Relaxed crystal structures

Y2ScN3 (Immm), relaxed in HSE06:
{"group": "Immm", "cell": {"a": 3.356, "b": 10.095, "c": 4.778}, "sites": [["Sc", "2a", 0, 0, 0], ["Y", "4g", 0, 0.3346, 0], ["N", "2c", 0.5, 0.5, 0], ["N", "4h", 0, 0.3423, 0.5]]}
